Relaxed structures from a DFT study of Mn on Ga's site in InGaZnO4 (P2/m)

They can include metastable forms and reference structures, such as a clean host or a free molecule. Learned potentials proposed many of the starting structures, and made any amorphous part.

A periodic cell (Ga23In24MnO96Zn24, charge +1, net moment 3 μB), relaxed in HSE06:
168
Lattice="-6.6269 -7.6318 8.5523 -6.6422 7.5823 -8.6074 -3.3892 -9.5682 -8.6349" pbc="T T T"
O -9.886 -1.924 -14.889
O -13.344 -5.808 -12.822
O -6.7 -5.785 -12.788
O -8.346 -2.941 -12.784
O -10.003 -5.787 -12.671
O -11.648 -2.935 -12.698
O -8.317 2.817 -12.673
In -11.68 -4.852 -11.679
In -8.354 -4.841 -11.663
In -10.011 -1.999 -11.682
In -6.687 -1.963 -11.662
In -8.33 0.901 -11.693
O -11.723 -6.772 -10.679
O -6.709 -3.882 -10.665
O -8.39 -1.009 -10.709
O -10.014 -3.888 -10.561
O -8.349 -6.743 -10.545
Zn -11.689 -6.743 -8.696
Zn -5.052 -6.696 -8.712
Zn -6.695 -3.851 -8.679
Zn -8.345 -1.001 -8.706
Ga -13.36 -9.621 -8.636
Ga -6.705 -9.584 -8.61
Ga -8.372 -6.729 -8.605
Ga -10.024 -3.88 -8.614
Ga -5.036 -0.998 -8.6
Ga -6.68 1.848 -8.602
Ga -8.318 4.698 -8.589
O -13.449 -7.721 -8.372
O -6.738 -7.693 -8.371
O -8.409 -4.848 -8.414
O -10.056 -1.996 -8.441
O -6.71 3.728 -8.395
O -9.974 -7.655 -8.311
O -11.624 -4.805 -8.319
O -4.985 -4.783 -8.282
O -6.64 -1.913 -8.312
O -8.28 0.93 -8.308
O -13.356 -9.647 -6.482
O -6.722 -9.596 -6.453
O -8.395 -6.737 -6.46
O -10.049 -3.885 -6.466
O -11.689 -1.047 -6.473
O -9.943 -9.551 -6.368
O -11.62 -6.7 -6.37
O -13.267 -3.85 -6.372
O -3.408 -3.835 -6.437
O -5.057 -1.009 -6.441
O -6.7 1.833 -6.435
O -8.338 4.683 -6.431
O -15.148 -6.835 -6.34
O -4.903 -6.617 -6.287
O -6.624 -3.796 -6.342
O -8.27 -0.96 -6.338
O -9.907 1.885 -6.333
O -4.916 4.746 -6.297
Ga -14.93 -10.587 -6.165
Ga -8.33 -10.522 -6.167
Ga -9.996 -7.668 -6.163
Ga -11.646 -4.814 -6.163
Zn -11.644 -10.556 -6.087
Zn -5.033 -10.538 -6.068
Zn -13.323 -7.719 -6.101
Zn -6.694 -7.658 -6.078
Mn -3.405 -7.676 -6.149
Zn -8.341 -4.796 -6.069
Ga -5.008 -4.731 -6.116
Zn -9.982 -1.951 -6.063
Ga -6.659 -1.917 -6.125
Ga -8.298 0.916 -6.132
Zn -3.347 -1.902 -6.034
Zn -4.995 0.924 -6.034
Zn -6.636 3.76 -6.025
O -3.417 -7.683 -4.294
O -8.345 -10.525 -4.223
O -10.003 -7.673 -4.225
O -11.65 -4.816 -4.224
O -5.016 -4.775 -4.185
O -13.293 -1.964 -4.218
O -6.658 -1.931 -4.184
O -8.301 0.91 -4.184
O -9.994 -13.377 -4.124
O -11.634 -10.531 -4.102
O -13.296 -7.676 -4.125
O -6.655 -7.641 -4.104
O -8.304 -4.785 -4.086
O -9.949 -1.931 -4.076
O -11.595 0.905 -4.096
O -3.319 -1.908 -4.048
O -4.964 0.937 -4.045
In -11.664 -12.447 -3.113
In -8.353 -12.43 -3.128
In -9.997 -9.577 -3.095
In -6.682 -9.568 -3.095
In -11.649 -6.722 -3.108
In -8.337 -6.706 -3.1
In -5.036 -6.69 -3.081
In -13.294 -3.868 -3.101
In -9.98 -3.854 -3.088
In -6.668 -3.834 -3.065
In -3.345 -3.827 -3.053
In -11.624 -1.004 -3.088
In -8.308 -0.988 -3.059
In -9.954 1.853 -3.096
In -4.99 -0.977 -3.047
In -1.672 -0.967 -3.049
In -6.64 1.869 -3.04
In -3.319 1.882 -3.048
O -11.673 -14.377 -2.119
O -6.721 -11.494 -2.089
O -8.351 -8.625 -2.104
O -10.007 -5.774 -2.099
O -3.371 -5.779 -2.101
O -11.654 -2.916 -2.091
O -5.015 -2.895 -2.056
O -8.384 -14.357 -1.996
O -9.985 -11.498 -1.974
O -11.655 -8.626 -1.995
O -5.01 -8.6 -1.984
O -13.303 -5.775 -1.998
O -6.67 -5.747 -1.963
O -8.315 -2.892 -1.952
O -6.663 -0.045 -2.049
O -1.675 -2.866 -1.925
O -9.968 -0.024 -1.938
O -3.307 -0.01 -1.91
Ga -8.389 -14.358 -0.113
Zn -6.69 -11.478 -0.103
Zn -8.329 -8.614 -0.116
Zn -9.979 -5.762 -0.113
Zn -3.34 -5.743 -0.1
Zn -11.621 -2.919 -0.105
Zn -4.983 -2.88 -0.071
Zn -13.259 -0.077 -0.132
Zn -6.632 -0.028 -0.064
Ga -10.015 -11.486 -0.036
Ga -5.026 -8.613 -0.027
Ga -6.672 -5.755 -0.02
Ga -8.32 -2.901 -0.01
O -10.049 -9.605 0.143
O -8.413 -12.513 0.226
O -11.695 -6.75 0.15
O -5.059 -6.73 0.173
O -6.704 -3.873 0.191
O -8.356 -1.017 0.189
O -6.624 -9.538 0.269
O -8.27 -6.677 0.284
O -9.915 -3.828 0.288
O -3.276 -3.808 0.306
O -11.571 -0.976 0.305
O -1.695 -0.992 0.255
O -4.914 -0.938 0.325
O -9.975 -15.278 0.388
O -6.687 -5.771 2.147
O -8.337 -2.917 2.147
O -8.252 -8.574 2.236
O -9.902 -5.726 2.246
O -4.903 -2.838 2.27
Ga -6.645 -9.547 2.443
Ga -8.289 -6.693 2.429
Zn -8.353 -12.399 2.509
Zn -4.98 -6.693 2.52
Ga -9.928 -3.85 2.451
Zn -6.625 -3.831 2.519
Ga -3.299 -3.819 2.47
O -8.302 -6.702 4.38
In -6.64 -5.74 5.458
O -6.656 -7.632 6.515

A periodic cell (Ga23In24MnO96Zn24, charge +2, net moment 2 μB), relaxed in HSE06:
168
Lattice="-6.6269 -7.6318 8.5523 -6.6422 7.5823 -8.6074 -3.3892 -9.5682 -8.6349" pbc="T T T"
O -9.961 -1.782 -14.851
O -13.338 -5.803 -12.835
O -6.71 -5.781 -12.795
O -8.374 -2.923 -12.81
O -10.005 -5.792 -12.669
O -11.643 -2.93 -12.698
O -8.307 2.816 -12.676
In -11.682 -4.858 -11.679
In -8.356 -4.846 -11.667
In -6.687 -1.96 -11.66
In -8.311 0.912 -11.658
In -10.016 -2.007 -11.646
O -11.73 -6.779 -10.679
O -6.712 -3.885 -10.667
O -8.383 -1.011 -10.707
O -10.01 -3.898 -10.562
O -8.342 -6.749 -10.544
Zn -11.678 -6.735 -8.7
Zn -5.029 -6.736 -8.749
Zn -6.688 -3.868 -8.677
Zn -8.337 -1.007 -8.694
Ga -13.375 -9.605 -8.625
Ga -6.713 -9.59 -8.616
Ga -8.363 -6.732 -8.608
Ga -10.016 -3.881 -8.61
Ga -5.037 -1.002 -8.597
Ga -6.677 1.851 -8.593
Ga -8.316 4.706 -8.59
O -10.052 -1.998 -8.458
O -8.403 -4.853 -8.412
O -6.712 3.733 -8.394
O -13.461 -7.697 -8.329
O -9.967 -7.654 -8.308
O -6.721 -7.697 -8.348
O -11.618 -4.803 -8.318
O -6.633 -1.932 -8.312
O -8.278 0.928 -8.318
O -4.979 -4.839 -8.21
O -13.352 -9.632 -6.47
O -6.754 -9.615 -6.45
O -8.388 -6.736 -6.456
O -10.037 -3.875 -6.469
O -11.679 -1.043 -6.483
O -9.953 -9.552 -6.373
O -11.598 -6.685 -6.365
O -13.245 -3.836 -6.373
O -3.395 -3.836 -6.432
O -5.058 -1.012 -6.445
O -6.702 1.834 -6.439
O -8.337 4.685 -6.433
O -4.82 -6.754 -6.252
O -6.617 -3.806 -6.338
O -8.266 -0.962 -6.35
O -9.903 1.884 -6.341
O -4.929 4.76 -6.296
Ga -14.92 -10.576 -6.17
Ga -8.357 -10.538 -6.168
Ga -9.986 -7.668 -6.16
O -15.19 -6.859 -6.235
Ga -11.629 -4.8 -6.155
Zn -11.642 -10.561 -6.084
Zn -5.095 -10.556 -6.054
Zn -13.25 -7.723 -6.088
Zn -6.736 -7.705 -6.064
Mn -3.358 -7.647 -6.084
Zn -8.339 -4.795 -6.065
Ga -4.994 -4.724 -6.127
Zn -9.975 -1.945 -6.056
Ga -6.658 -1.921 -6.126
Ga -8.296 0.913 -6.135
Zn -3.348 -1.89 -6.038
Zn -4.998 0.923 -6.037
Zn -6.641 3.757 -6.021
O -3.395 -7.669 -4.271
O -8.359 -10.522 -4.22
O -10.001 -7.676 -4.222
O -11.646 -4.804 -4.217
O -5.013 -4.814 -4.218
O -13.292 -1.959 -4.223
O -6.662 -1.936 -4.186
O -8.301 0.902 -4.186
O -10.002 -13.37 -4.14
O -11.637 -10.527 -4.099
O -13.295 -7.666 -4.127
O -6.648 -7.641 -4.104
O -8.309 -4.785 -4.085
O -9.949 -1.925 -4.071
O -3.322 -1.915 -4.054
O -11.593 0.905 -4.112
O -4.97 0.93 -4.047
In -8.355 -12.425 -3.155
In -11.67 -12.45 -3.129
In -10.002 -9.579 -3.08
In -6.687 -9.57 -3.09
In -11.641 -6.716 -3.102
In -8.341 -6.705 -3.097
In -13.287 -3.856 -3.09
In -9.981 -3.847 -3.075
In -6.673 -3.836 -3.079
In -3.341 -3.83 -3.061
In -11.627 -0.997 -3.098
In -1.677 -0.966 -3.061
In -9.948 1.852 -3.123
In -3.324 1.878 -3.062
In -5.044 -6.69 -3.049
In -8.313 -0.988 -3.048
In -4.995 -0.982 -3.049
In -6.64 1.864 -3.036
O -11.672 -14.38 -2.137
O -6.727 -11.499 -2.091
O -8.351 -8.625 -2.102
O -10.006 -5.767 -2.094
O -3.37 -5.772 -2.101
O -11.654 -2.893 -2.075
O -5.017 -2.914 -2.074
O -8.376 -14.35 -2.04
O -9.995 -11.522 -1.956
O -11.658 -8.624 -1.993
O -5.012 -8.601 -1.983
O -13.294 -5.765 -1.994
O -6.674 -5.742 -1.965
O -6.667 -0.049 -2.048
O -8.315 -2.889 -1.95
O -1.676 -2.857 -1.926
O -9.992 -0.013 -1.919
O -3.306 -0.012 -1.912
Ga -8.374 -14.348 -0.187
Zn -6.678 -11.475 -0.107
Zn -8.333 -8.616 -0.113
Zn -9.986 -5.755 -0.109
Zn -3.337 -5.738 -0.093
Zn -11.635 -2.898 -0.091
Zn -4.989 -2.884 -0.087
Zn -6.642 -0.028 -0.064
Ga -10.012 -11.504 -0.026
Ga -5.023 -8.612 -0.018
Ga -6.677 -5.752 -0.019
Ga -8.328 -2.895 -0.01
O -10.053 -9.622 0.144
O -11.697 -6.754 0.151
O -5.06 -6.726 0.162
O -6.712 -3.869 0.192
O -8.377 -1.008 0.192
O -8.402 -12.533 0.266
O -6.624 -9.537 0.267
O -8.276 -6.676 0.282
O -9.93 -3.814 0.292
O -3.276 -3.799 0.306
O -1.688 -0.976 0.278
O -4.923 -0.945 0.313
O -9.928 -15.249 0.383
O -11.617 -0.935 0.381
O -6.689 -5.774 2.142
O -8.346 -2.913 2.145
O -8.252 -8.574 2.229
O -9.91 -5.722 2.24
O -4.91 -2.844 2.271
Ga -6.637 -9.532 2.439
Ga -8.296 -6.691 2.414
Ga -9.937 -3.847 2.443
Zn -8.321 -12.33 2.52
Zn -4.977 -6.688 2.504
Zn -6.633 -3.833 2.501
Ga -3.301 -3.821 2.458
O -8.312 -6.704 4.366
In -6.645 -5.738 5.417
O -6.661 -7.619 6.499
Zn -6.64 -7.617 8.44

A periodic cell (Ga23In24MnO96Zn24, charge -1, net moment 5 μB), relaxed in HSE06:
168
Lattice="-6.6269 -7.6318 8.5523 -6.6422 7.5823 -8.6074 -3.3892 -9.5682 -8.6349" pbc="T T T"
O -9.956 -2.126 -15.04
Ga -8.341 -2.956 -14.744
O -13.341 -5.798 -12.83
O -6.701 -5.779 -12.792
O -8.356 -2.925 -12.795
O -10 -5.765 -12.703
O -11.649 -2.915 -12.685
O -10.015 -0.071 -12.681
O -8.318 2.804 -12.663
In -11.675 -4.833 -11.705
In -8.36 -4.822 -11.688
In -10.008 -1.966 -11.66
In -6.693 -1.961 -11.676
In -8.354 0.887 -11.649
O -11.689 -6.746 -10.713
O -6.725 -3.872 -10.677
O -8.373 -6.72 -10.574
O -10.011 -3.875 -10.559
O -8.344 -1.038 -10.645
Zn -11.675 -6.747 -8.723
Zn -6.7 -3.846 -8.694
Zn -8.342 -1.004 -8.673
Ga -6.73 -9.593 -8.628
Ga -14.981 -6.748 -8.608
Ga -8.375 -6.739 -8.628
Zn -5.045 -6.695 -8.619
Ga -10.024 -3.884 -8.619
Ga -5.03 -0.995 -8.601
Ga -6.681 1.855 -8.595
O -13.358 -7.763 -8.51
O -6.785 -7.723 -8.458
O -8.411 -4.854 -8.419
O -10.06 -2.001 -8.404
O -6.717 3.735 -8.394
O -9.972 -7.666 -8.335
O -11.624 -4.807 -8.322
O -4.987 -4.721 -8.349
O -6.629 -1.908 -8.288
O -8.282 0.936 -8.287
O -14.893 -6.698 -6.598
O -13.381 -9.639 -6.492
O -6.741 -9.6 -6.461
O -8.409 -6.748 -6.467
O -10.044 -3.899 -6.461
O -11.689 -1.029 -6.453
O -9.955 -9.554 -6.36
O -11.593 -6.704 -6.367
O -5.12 -6.581 -6.425
O -3.415 -3.866 -6.429
O -13.243 -3.832 -6.355
O -5.05 -1.003 -6.426
O -6.697 1.842 -6.436
O -8.356 4.678 -6.439
O -6.636 -3.788 -6.338
O -8.27 -0.955 -6.335
O -9.921 1.888 -6.335
O -4.899 4.734 -6.315
Ga -8.339 -10.523 -6.165
Ga -9.994 -7.675 -6.165
Ga -11.646 -4.825 -6.168
Zn -11.675 -10.549 -6.104
Zn -5.034 -10.535 -6.066
Zn -13.317 -7.696 -6.101
Zn -6.698 -7.656 -6.062
Mn -3.375 -7.659 -6.149
Zn -8.331 -4.814 -6.078
Ga -5.032 -4.766 -6.133
Zn -9.986 -1.96 -6.074
Ga -6.654 -1.919 -6.14
Ga -8.302 0.927 -6.137
Zn -6.638 3.785 -6.054
Zn -3.345 -1.933 -6.043
Zn -4.989 0.93 -6.041
O -8.345 -10.529 -4.223
O -9.999 -7.676 -4.22
O -11.649 -4.832 -4.224
O -5.016 -4.787 -4.181
O -13.293 -1.967 -4.212
O -6.658 -1.934 -4.196
O -8.304 0.922 -4.199
O -9.995 -13.395 -4.085
O -11.648 -10.532 -4.117
O -13.299 -7.675 -4.109
O -6.658 -7.649 -4.072
O -8.302 -4.799 -4.088
O -9.956 -1.947 -4.091
O -3.312 -1.913 -4.056
O -11.61 0.918 -4.059
O -4.96 0.95 -4.058
In -11.668 -12.446 -3.096
In -8.348 -12.432 -3.09
In -10 -9.578 -3.12
In -6.681 -9.565 -3.088
In -11.655 -6.73 -3.107
In -8.329 -6.716 -3.087
In -5.011 -6.701 -3.05
In -13.302 -3.879 -3.114
In -9.979 -3.866 -3.1
In -6.66 -3.846 -3.076
In -3.347 -3.832 -3.065
In -11.626 -1.009 -3.07
In -8.306 -0.993 -3.093
In -4.99 -0.974 -3.071
In -9.955 1.867 -3.063
In -6.637 1.882 -3.071
In -1.671 -0.967 -3.028
In -3.317 1.892 -3.025
O -11.712 -14.351 -2.093
O -6.699 -11.478 -2.097
O -8.362 -8.633 -2.093
O -10.007 -5.783 -2.099
O -11.652 -2.947 -2.107
O -5.023 -2.887 -2.067
O -6.666 -0.039 -2.077
O -8.317 -14.316 -1.982
O -10.001 -11.459 -2.008
O -11.648 -8.629 -1.989
O -13.302 -5.781 -1.983
O -6.668 -5.75 -1.954
O -3.375 -5.723 -2.038
O -8.31 -2.9 -1.968
O -9.936 -0.055 -1.987
O -5.039 -8.617 -1.928
O -1.678 -2.885 -1.935
O -3.339 -0.023 -1.941
Ga -10.012 -11.468 -0.062
Zn -6.687 -11.462 -0.109
Zn -8.328 -8.611 -0.109
Zn -9.968 -5.77 -0.113
Zn -3.353 -5.731 -0.064
Zn -11.612 -2.927 -0.119
Zn -4.996 -2.882 -0.083
Zn -6.636 -0.029 -0.092
Ga -5.033 -8.609 0
Ga -6.674 -5.757 -0.008
Ga -8.313 -2.91 -0.023
Ga -1.693 -2.878 0.009
Zn -13.256 -0.068 -0.042
Ga -9.95 -0.06 -0.039
O -9.948 -15.259 0.133
O -8.406 -12.416 0.107
O -10.046 -9.587 0.167
O -11.693 -6.746 0.16
O -5.066 -6.727 0.194
O -6.705 -3.878 0.181
O -11.517 -1.006 0.221
O -8.339 -1.032 0.184
O -1.749 -1.008 0.178
O -6.631 -9.53 0.304
O -8.268 -6.682 0.282
O -9.902 -3.841 0.275
O -3.295 -3.796 0.318
O -4.939 -0.949 0.317
O -6.694 -5.765 2.149
O -8.33 -2.921 2.148
O -8.254 -8.565 2.26
O -9.89 -5.727 2.25
O -4.925 -2.84 2.277
Zn -8.325 -12.415 2.505
Ga -6.644 -9.54 2.455
Ga -8.283 -6.691 2.481
Ga -9.921 -3.85 2.456
Ga -3.312 -3.811 2.475
Zn -4.995 -6.68 2.57
Zn -6.632 -3.835 2.57
O -8.287 -6.688 4.417
In -6.624 -5.729 5.614
O -6.655 -7.676 6.539

A periodic cell (Ga23In24MnO96Zn24, charge +1, net moment 3 μB), relaxed in HSE06:
168
Lattice="-6.6269 -7.6318 8.5523 -6.6422 7.5823 -8.6074 -3.3892 -9.5682 -8.6349" pbc="T T T"
O -9.886 -1.923 -14.888
O -13.344 -5.807 -12.821
O -6.7 -5.783 -12.787
O -8.346 -2.939 -12.783
O -10.003 -5.785 -12.67
O -11.648 -2.934 -12.697
O -8.317 2.819 -12.672
In -11.68 -4.851 -11.678
In -8.354 -4.84 -11.662
In -10.011 -1.998 -11.68
In -6.687 -1.962 -11.661
In -8.33 0.902 -11.692
O -11.723 -6.771 -10.678
O -6.709 -3.881 -10.664
O -8.39 -1.007 -10.708
O -10.014 -3.887 -10.56
O -8.349 -6.741 -10.544
Zn -11.689 -6.741 -8.695
Zn -5.052 -6.695 -8.711
Zn -6.695 -3.849 -8.678
Zn -8.345 -1 -8.704
Ga -13.36 -9.62 -8.635
Ga -6.705 -9.583 -8.609
Ga -8.372 -6.728 -8.604
Ga -10.024 -3.878 -8.613
Ga -5.036 -0.997 -8.598
Ga -6.68 1.849 -8.601
Ga -8.318 4.699 -8.588
O -13.449 -7.719 -8.371
O -6.738 -7.692 -8.37
O -8.409 -4.847 -8.413
O -10.056 -1.995 -8.44
O -6.71 3.729 -8.394
O -9.974 -7.653 -8.31
O -11.624 -4.804 -8.318
O -4.985 -4.781 -8.281
O -6.64 -1.911 -8.311
O -8.28 0.931 -8.307
O -13.356 -9.645 -6.481
O -6.722 -9.595 -6.452
O -8.395 -6.735 -6.459
O -10.049 -3.883 -6.465
O -11.689 -1.045 -6.472
O -9.943 -9.55 -6.366
O -11.62 -6.699 -6.368
O -13.267 -3.849 -6.37
O -3.408 -3.833 -6.436
O -5.057 -1.008 -6.44
O -6.7 1.835 -6.434
O -8.338 4.685 -6.43
O -15.148 -6.834 -6.339
O -4.903 -6.616 -6.286
O -6.624 -3.795 -6.341
O -8.27 -0.959 -6.337
O -9.907 1.887 -6.332
O -4.916 4.747 -6.296
Ga -14.93 -10.586 -6.164
Ga -8.33 -10.521 -6.165
Ga -9.996 -7.666 -6.162
Ga -11.646 -4.812 -6.162
Zn -11.644 -10.554 -6.086
Zn -5.033 -10.537 -6.067
Zn -13.323 -7.718 -6.1
Zn -6.694 -7.657 -6.077
Mn -3.405 -7.674 -6.147
Zn -8.341 -4.795 -6.068
Ga -5.007 -4.729 -6.115
Zn -9.982 -1.949 -6.062
Ga -6.659 -1.916 -6.124
Ga -8.298 0.917 -6.131
Zn -3.347 -1.901 -6.033
Zn -4.995 0.925 -6.033
Zn -6.636 3.761 -6.024
O -3.417 -7.682 -4.293
O -8.345 -10.523 -4.222
O -10.003 -7.672 -4.224
O -11.65 -4.815 -4.223
O -5.016 -4.774 -4.184
O -13.293 -1.963 -4.217
O -6.658 -1.93 -4.183
O -8.301 0.911 -4.183
O -9.994 -13.376 -4.123
O -11.634 -10.53 -4.101
O -13.296 -7.675 -4.124
O -6.655 -7.64 -4.103
O -8.304 -4.784 -4.085
O -9.949 -1.93 -4.075
O -11.595 0.907 -4.095
O -3.319 -1.907 -4.047
O -4.964 0.938 -4.044
In -11.664 -12.446 -3.112
In -8.353 -12.428 -3.127
In -9.997 -9.576 -3.094
In -6.682 -9.567 -3.094
In -11.649 -6.72 -3.107
In -8.337 -6.705 -3.099
In -5.035 -6.689 -3.08
In -13.294 -3.866 -3.1
In -9.98 -3.853 -3.087
In -6.668 -3.832 -3.064
In -3.345 -3.826 -3.052
In -11.624 -1.003 -3.087
In -8.308 -0.987 -3.058
In -9.954 1.855 -3.095
In -4.99 -0.975 -3.046
In -1.672 -0.966 -3.048
In -6.64 1.87 -3.039
In -3.319 1.884 -3.047
O -11.673 -14.375 -2.118
O -6.721 -11.493 -2.087
O -8.351 -8.623 -2.103
O -10.007 -5.772 -2.098
O -3.371 -5.777 -2.1
O -11.654 -2.915 -2.09
O -5.015 -2.894 -2.055
O -8.384 -14.356 -1.995
O -9.985 -11.497 -1.973
O -11.655 -8.625 -1.994
O -5.01 -8.599 -1.983
O -13.303 -5.774 -1.997
O -6.67 -5.746 -1.962
O -8.315 -2.891 -1.951
O -6.663 -0.043 -2.048
O -1.675 -2.865 -1.924
O -9.968 -0.023 -1.937
O -3.307 -0.009 -1.909
Ga -8.389 -14.356 -0.112
Zn -6.69 -11.477 -0.101
Zn -8.329 -8.612 -0.115
Zn -9.979 -5.761 -0.112
Zn -3.34 -5.742 -0.098
Zn -11.62 -2.917 -0.104
Zn -4.983 -2.878 -0.07
Zn -13.259 -0.075 -0.131
Zn -6.632 -0.027 -0.063
Ga -10.015 -11.485 -0.035
Ga -5.026 -8.612 -0.026
Ga -6.672 -5.753 -0.019
Ga -8.32 -2.9 -0.009
O -10.049 -9.603 0.144
O -8.413 -12.511 0.227
O -11.695 -6.749 0.151
O -5.059 -6.729 0.174
O -6.704 -3.871 0.192
O -8.356 -1.016 0.19
O -6.624 -9.537 0.27
O -8.27 -6.676 0.285
O -9.915 -3.826 0.29
O -3.276 -3.807 0.307
O -11.571 -0.975 0.306
O -1.695 -0.99 0.256
O -4.914 -0.937 0.326
O -9.975 -15.277 0.389
O -6.687 -5.77 2.148
O -8.337 -2.916 2.148
O -8.252 -8.573 2.237
O -9.902 -5.725 2.247
O -4.903 -2.836 2.271
Ga -6.645 -9.545 2.445
Ga -8.289 -6.692 2.43
Zn -8.353 -12.398 2.51
Zn -4.98 -6.692 2.521
Ga -9.928 -3.849 2.452
Zn -6.625 -3.83 2.52
Ga -3.299 -3.818 2.471
O -8.302 -6.7 4.381
In -6.64 -5.738 5.459
O -6.656 -7.631 6.517

A periodic cell (Ga23In24MnO96Zn24, charge +1, net moment 3 μB), relaxed in HSE06:
168
Lattice="-6.6269 -7.6318 8.5523 -6.6422 7.5823 -8.6074 -3.3892 -9.5682 -8.6349" pbc="T T T"
O -9.885 -1.923 -14.89
O -13.344 -5.807 -12.823
O -6.699 -5.784 -12.789
O -8.345 -2.94 -12.785
O -10.003 -5.786 -12.672
O -11.647 -2.934 -12.699
O -8.317 2.818 -12.674
In -11.68 -4.852 -11.68
In -8.353 -4.841 -11.664
In -10.011 -1.998 -11.683
In -6.687 -1.962 -11.663
In -8.329 0.901 -11.694
O -11.723 -6.771 -10.68
O -6.709 -3.882 -10.666
O -8.39 -1.008 -10.71
O -10.014 -3.888 -10.562
O -8.349 -6.742 -10.546
Zn -11.689 -6.742 -8.697
Zn -5.052 -6.696 -8.713
Zn -6.695 -3.85 -8.68
Zn -8.345 -1.001 -8.706
Ga -13.359 -9.621 -8.637
Ga -6.704 -9.584 -8.611
Ga -8.371 -6.729 -8.606
Ga -10.024 -3.879 -8.615
Ga -5.036 -0.997 -8.6
Ga -6.679 1.849 -8.603
Ga -8.317 4.699 -8.59
O -13.448 -7.72 -8.373
O -6.738 -7.693 -8.372
O -8.409 -4.847 -8.415
O -10.055 -1.996 -8.442
O -6.709 3.728 -8.396
O -9.973 -7.654 -8.312
O -11.624 -4.805 -8.32
O -4.985 -4.782 -8.283
O -6.64 -1.912 -8.313
O -8.28 0.93 -8.309
O -13.355 -9.646 -6.484
O -6.722 -9.596 -6.454
O -8.394 -6.736 -6.461
O -10.049 -3.884 -6.467
O -11.689 -1.046 -6.474
O -9.943 -9.551 -6.369
O -11.62 -6.7 -6.371
O -13.266 -3.85 -6.373
O -3.408 -3.834 -6.438
O -5.056 -1.009 -6.442
O -6.7 1.834 -6.436
O -8.337 4.684 -6.432
O -15.147 -6.835 -6.341
O -4.903 -6.616 -6.288
O -6.623 -3.796 -6.343
O -8.269 -0.96 -6.339
O -9.907 1.886 -6.334
O -4.916 4.747 -6.298
Ga -14.93 -10.587 -6.166
Ga -8.33 -10.521 -6.167
Ga -9.996 -7.667 -6.164
Ga -11.645 -4.813 -6.164
Zn -11.644 -10.555 -6.088
Zn -5.033 -10.537 -6.069
Zn -13.322 -7.719 -6.102
Zn -6.694 -7.658 -6.079
Mn -3.405 -7.675 -6.15
Zn -8.341 -4.795 -6.07
Ga -5.007 -4.73 -6.117
Zn -9.982 -1.95 -6.064
Ga -6.659 -1.917 -6.126
Ga -8.297 0.917 -6.133
Zn -3.346 -1.901 -6.035
Zn -4.994 0.925 -6.035
Zn -6.636 3.761 -6.026
O -3.417 -7.682 -4.295
O -8.345 -10.524 -4.224
O -10.002 -7.672 -4.226
O -11.649 -4.815 -4.225
O -5.016 -4.774 -4.186
O -13.293 -1.963 -4.219
O -6.658 -1.931 -4.185
O -8.3 0.91 -4.185
O -9.994 -13.377 -4.125
O -11.633 -10.53 -4.103
O -13.296 -7.676 -4.126
O -6.655 -7.641 -4.105
O -8.304 -4.784 -4.087
O -9.949 -1.931 -4.077
O -11.594 0.906 -4.097
O -3.319 -1.908 -4.049
O -4.964 0.937 -4.046
In -11.664 -12.447 -3.114
In -8.352 -12.429 -3.129
In -9.997 -9.576 -3.096
In -6.682 -9.567 -3.096
In -11.648 -6.721 -3.109
In -8.337 -6.706 -3.101
In -5.035 -6.689 -3.082
In -13.294 -3.867 -3.102
In -9.98 -3.854 -3.089
In -6.667 -3.833 -3.066
In -3.345 -3.827 -3.054
In -11.624 -1.003 -3.089
In -8.308 -0.988 -3.06
In -9.953 1.854 -3.097
In -4.99 -0.976 -3.048
In -1.672 -0.967 -3.05
In -6.639 1.87 -3.041
In -3.319 1.883 -3.049
O -11.673 -14.376 -2.12
O -6.721 -11.493 -2.089
O -8.35 -8.624 -2.105
O -10.007 -5.773 -2.1
O -3.37 -5.778 -2.102
O -11.654 -2.916 -2.092
O -5.015 -2.895 -2.057
O -8.384 -14.357 -1.997
O -9.984 -11.497 -1.975
O -11.655 -8.626 -1.995
O -5.01 -8.6 -1.985
O -13.303 -5.775 -1.999
O -6.67 -5.746 -1.964
O -8.314 -2.892 -1.953
O -6.663 -0.044 -2.05
O -1.675 -2.865 -1.927
O -9.967 -0.024 -1.939
O -3.307 -0.009 -1.911
Ga -8.389 -14.357 -0.114
Zn -6.69 -11.478 -0.103
Zn -8.329 -8.613 -0.116
Zn -9.978 -5.761 -0.114
Zn -3.34 -5.742 -0.1
Zn -11.62 -2.918 -0.106
Zn -4.983 -2.879 -0.072
Zn -13.259 -0.076 -0.134
Zn -6.632 -0.027 -0.065
Ga -10.015 -11.485 -0.037
Ga -5.026 -8.613 -0.028
Ga -6.671 -5.754 -0.021
Ga -8.319 -2.901 -0.011
O -10.049 -9.604 0.142
O -11.695 -6.749 0.149
O -8.413 -12.512 0.225
O -5.058 -6.729 0.172
O -6.704 -3.872 0.19
O -8.355 -1.016 0.188
O -6.624 -9.538 0.268
O -8.269 -6.677 0.283
O -9.915 -3.827 0.288
O -3.275 -3.807 0.305
O -11.571 -0.975 0.304
O -1.695 -0.991 0.254
O -4.914 -0.938 0.324
O -9.975 -15.277 0.387
O -6.686 -5.771 2.146
O -8.337 -2.916 2.146
O -8.251 -8.574 2.235
O -9.902 -5.725 2.245
O -4.902 -2.837 2.269
Ga -6.644 -9.546 2.442
Ga -8.288 -6.692 2.428
Zn -8.352 -12.399 2.507
Zn -4.979 -6.692 2.518
Ga -9.928 -3.85 2.45
Zn -6.625 -3.83 2.518
Ga -3.298 -3.819 2.469
O -8.302 -6.701 4.379
In -6.639 -5.739 5.457
O -6.655 -7.632 6.514
